Relaxed point defects in SrLa3Ru2Cr2O12 (P1)

Each is one defect in a periodic cell, named by the atoms that it adds and removes. Nearby atoms may have rearranged, and its site needn't be the most stable one. Unless it was free, the lattice is the bulk crystal's, which may come from another functional.

One O vacancy (Cr8La12O47Ru8Sr4, net moment 12 μB), relaxed in r2SCAN:
79
Lattice="5.4416 -5.5419 7.8454 -5.4633 5.549 7.8365 -11.0878 -0.0019 0.0018" pbc="T T T"
Cr -8.285 -0.005 0.007
O -8.661 -0.096 1.922
O -3.153 -0.111 1.906
Sr -11.139 0.164 1.966
Sr -5.605 0.176 1.968
O -12.684 1.646 3.613
O -7.114 1.709 3.62
O -6.75 -1.225 3.7
O -1.278 -1.219 3.683
Ru -8.326 0.017 3.908
Ru -2.787 0.014 3.904
Cr -5.497 2.766 3.913
O 1.495 -1.605 4.237
O -9.944 1.198 4.185
O -4.329 1.216 4.238
O -4.04 -1.585 4.271
La 2.673 -2.975 5.826
O -5.983 -2.798 5.843
O -11.444 2.81 5.842
O -5.91 2.831 5.836
La -2.836 -2.933 5.885
O -0.459 -2.733 5.851
La -5.523 -0.211 5.911
La 0.044 -0.192 5.865
O -7.938 0.116 5.901
O -2.371 0.128 5.911
La -8.3 2.583 5.866
La -2.757 2.608 5.905
O 1.123 -4.356 7.53
O -9.503 -1.555 7.467
O -3.934 -1.56 7.521
O -14.94 3.999 7.51
O -9.434 3.994 7.475
O -4.389 -4.359 7.586
O -4.336 1.144 7.572
O -9.903 1.177 7.555
Ru -5.619 -2.765 7.834
Ru -0.051 -2.758 7.845
Cr -8.326 0.007 7.846
Ru -11.061 2.778 7.843
Ru -5.518 2.775 7.842
Cr -8.236 5.539 7.829
Cr -2.758 -0.008 7.85
O 3.774 -3.945 8.049
O -1.21 -1.174 8.015
O -6.772 -1.142 8.03
O -6.677 4.401 8.045
O -1.7 -3.961 8.121
O -7.22 1.611 8.109
O -1.651 1.612 8.136
O -12.225 4.356 8.054
La -2.895 -2.71 9.748
La -8.347 -2.598 9.733
O -5.262 -2.766 9.826
O 0.319 -2.683 9.844
O -2.988 -0.16 9.807
O -8.704 -0.147 9.763
Sr -11.136 0.17 9.774
Sr -5.559 0.171 9.805
O -10.645 2.76 9.823
O -5.112 2.767 9.82
La -13.812 2.981 9.817
La -8.259 2.957 9.763
O -7.132 1.615 11.439
O -6.823 -1.218 11.531
O -12.634 1.586 11.479
Ru -2.655 -0.119 11.713
Ru -8.343 0.004 11.744
Cr -11.056 2.759 11.734
Cr -5.542 2.77 11.739
Cr -5.635 -2.776 11.75
O -4.017 -1.625 12.033
O -9.864 1.22 12.043
O 1.429 -1.518 12.137
O -4.423 1.25 12.088
La -5.51 -0.154 13.689
O -2.398 -0.016 13.674
O -7.928 0.12 13.741
La 0.054 -0.148 13.821
